Relaxed surfaces of Be3Te6Zn2Hg (Pmc21)

Miller indices refer to the conventional cell with roughly a = 4.2 Å, b = 22.0 Å, c = 6.9 Å. A slab's termination, or an adsorbate's site, needn't be the most stable one. Unless it was free, the lattice is the bulk crystal's, which may come from another functional.

A (100) slab (18 Be, 6 Hg, 36 Te and 12 Zn atoms), relaxed in r2SCAN with the first 24 atoms held:
72
Lattice="6.9274 0 0 0 21.9796 0 0 0 24.6855" pbc="T T F"
Te 4.474 1.084 11.3
Be 0.038 1.167 11.3
Be 3.493 5.991 11.3
Te 1.013 6.099 11.3
Te 4.505 8.203 11.3
Be 0.008 8.337 11.3
Be 3.472 13.642 11.3
Te 1.041 13.776 11.3
Te 4.477 15.881 11.3
Be 0.03 15.988 11.3
Be 3.502 20.813 11.3
Te 1.01 20.895 11.3
Te 0.814 2.301 13.385
Zn 3.473 2.347 13.385
Zn 0.008 4.825 13.385
Te 4.276 4.865 13.385
Te 0.654 9.51 13.385
Hg 3.429 9.746 13.385
Hg 6.893 12.234 13.385
Te 4.118 12.47 13.385
Te 0.812 17.115 13.385
Zn 3.472 17.155 13.385
Zn 0.009 19.632 13.385
Te 4.278 19.679 13.385
Te 4.544 8.218 6.763
Te 1.08 13.762 6.763
Te 4.501 1.107 6.999
Te 1.055 6.092 7.006
Te 4.519 15.888 7.006
Te 1.038 20.873 6.999
Be 6.753 0.796 7.716
Be 3.321 6.393 7.667
Be 6.733 7.994 7.663
Be 3.27 13.986 7.663
Be 6.785 15.586 7.667
Be 3.289 21.184 7.716
Hg 3.414 9.491 8.988
Hg 6.878 12.489 8.988
Zn 3.517 2.297 9.131
Zn 0.055 4.897 9.131
Zn 3.519 17.082 9.131
Zn 0.053 19.683 9.131
Te 4.304 4.864 9.247
Te 0.84 17.116 9.247
Te 0.836 2.334 9.263
Te 0.624 9.595 9.251
Te 4.088 12.384 9.251
Te 4.3 19.646 9.263
Te 4.47 1.067 15.475
Be 0.043 1.196 15.475
Be 3.502 5.987 15.484
Te 1.006 6.125 15.473
Be 0.002 8.381 15.499
Be 3.466 13.599 15.499
Te 4.47 15.854 15.473
Be 0.038 15.993 15.484
Be 3.506 20.784 15.475
Te 1.006 20.912 15.475
Te 4.479 8.238 15.558
Te 1.016 13.742 15.558
Zn 3.188 2.718 17.011
Zn 6.651 4.463 17.002
Zn 3.187 17.517 17.002
Zn 6.652 19.262 17.011
Hg 3.153 10.131 17.155
Hg 6.617 11.849 17.155
Te 0.75 2.197 17.584
Te 4.215 4.98 17.593
Te 0.752 16.999 17.593
Te 4.214 19.783 17.584
Te 0.588 9.324 17.668
Te 4.052 12.655 17.668

A (110) slab (18 Be, 6 Hg, 36 Te and 12 Zn atoms), relaxed in r2SCAN:
72
Lattice="6.9274 0 0 0 22.3717 0 0 0 25.6936" pbc="T T F"
Te 1.11 14.764 6.927
Te 0.784 2.869 7.074
Te 4.255 5.607 7.521
Te 4.563 16.837 7.575
Zn 3.213 3.284 7.731
Be 3.281 14.873 7.858
Zn 6.694 5.01 8.03
Te 0.545 10.122 8.241
Be 6.817 16.36 8.186
Te 1.042 21.56 8.388
Hg 0.185 12.843 8.775
Be 0.166 1.403 8.933
Te 4.536 1.351 8.879
Hg 3.121 10.613 8.913
Te 4.254 13.124 9.185
Be 3.248 21.734 9.159
Be 3.523 6.279 9.748
Te 1.033 6.467 9.776
Zn 3.55 17.563 9.896
Te 0.876 17.546 10.031
Te 4.505 8.508 10.111
Be 0.019 8.723 10.179
Zn 0.093 20.097 10.313
Te 4.338 20.053 10.471
Te 0.865 2.24 11.168
Zn 3.533 2.303 11.2
Te 1.067 13.891 11.321
Be 3.51 13.811 11.451
Zn 0.066 4.75 11.586
Te 4.323 4.811 11.604
Te 4.524 16.007 11.822
Be 0.084 16.059 11.853
Te 0.674 9.375 12.475
Hg 3.473 9.543 12.552
Be 3.555 20.827 12.696
Te 1.058 20.901 12.653
Te 4.522 0.693 13.041
Be 0.091 0.768 12.997
Hg 0.009 12.052 13.142
Te 4.138 12.219 13.219
Be 3.547 5.536 13.841
Te 1.061 5.587 13.871
Te 0.859 16.784 14.089
Zn 3.529 16.844 14.108
Be 0.046 7.783 14.243
Te 4.531 7.703 14.373
Zn 0.069 19.291 14.494
Te 4.329 19.354 14.525
Te 0.874 1.541 15.222
Zn 3.557 1.497 15.38
Be 3.483 12.872 15.515
Te 1.041 13.087 15.583
Te 4.34 4.048 15.663
Zn 0.087 4.032 15.798
Te 4.497 15.127 15.917
Be 0.06 15.315 15.946
Te 0.79 8.471 16.509
Be 6.712 22.232 16.535
Hg 6.584 10.982 16.781
Te 1.072 20.243 16.814
Be 3.63 20.191 16.761
Hg 3.649 8.751 16.919
Te 4.506 0.034 17.306
Be 3.354 5.234 17.507
Te 4.008 11.472 17.453
Zn 3.231 16.584 17.663
Be 6.745 6.721 17.836
Zn 6.676 18.31 17.962
Te 1.1 4.757 18.118
Te 0.791 15.987 18.173
Te 4.248 18.726 18.62
Te 4.573 6.83 18.767

A (130) slab (18 Be, 6 Hg, 36 Te and 12 Zn atoms), relaxed in r2SCAN:
72
Lattice="6.9274 0 0 0 25.2906 0 0 0 22.9726" pbc="T T F"
Te 0.541 14.369 6.924
Te 1.065 19.275 7.005
Te 0.752 23.108 7.143
Te 1.025 2.189 7.198
Te 0.74 6.101 7.161
Te 1.005 10.472 7.166
Hg 3.099 14.725 7.709
Zn 3.152 6.204 7.876
Be 3.21 10.381 7.914
Be 3.207 19.078 7.906
Zn 3.169 23.179 7.85
Be 3.228 2.095 7.961
Te 4.529 12.338 8.148
Hg 0.221 16.869 8.12
Zn 0.184 0.034 8.425
Te 4.529 4.057 8.392
Zn 0.161 8.328 8.42
Be 0.083 12.412 8.353
Te 4.537 21.022 8.355
Be 0.172 21.094 8.405
Be 0.167 4.108 8.457
Te 4.371 0.074 8.591
Te 4.354 8.385 8.62
Te 4.268 17.054 8.634
Te 0.876 4.071 10.848
Te 0.689 12.402 10.757
Hg 3.496 12.563 10.847
Te 0.875 21.032 10.797
Te 1.072 0.08 10.928
Zn 3.542 4.135 10.905
Te 1.062 8.396 10.925
Te 1.069 17.085 10.892
Zn 3.542 21.091 10.869
Be 3.563 0.022 10.955
Be 3.546 8.34 10.985
Be 3.51 16.998 10.999
Be 0.1 2.041 12.018
Te 4.536 1.983 12.045
Be 0.046 10.355 11.974
Be 0.082 19.013 11.987
Te 4.526 18.957 12.048
Zn 0.079 6.262 12.104
Te 4.532 10.268 12.081
Hg 0.032 14.791 12.125
Zn 0.079 23.218 12.067
Te 4.34 23.283 12.124
Te 4.339 6.322 12.176
Te 4.153 14.951 12.215
Te 0.804 10.299 14.339
Te 0.907 1.989 14.382
Te 0.89 18.969 14.353
Zn 3.648 2.029 14.548
Be 3.631 23.245 14.516
Te 1.074 6.331 14.617
Be 3.636 6.26 14.567
Be 3.546 14.941 14.62
Zn 3.625 19.026 14.552
Te 1.065 23.296 14.58
Te 1.065 15.016 14.825
Hg 3.684 10.485 14.853
Be 6.692 25.259 15.011
Zn 6.633 4.175 15.122
Be 6.671 8.276 15.067
Be 6.674 16.972 15.059
Zn 6.616 21.15 15.097
Hg 6.563 12.629 15.264
Te 4.216 4.246 15.829
Te 4.469 16.881 15.807
Te 4.204 21.252 15.811
Te 4.489 25.164 15.774
Te 4.528 8.078 15.967
Te 4.005 12.984 16.048
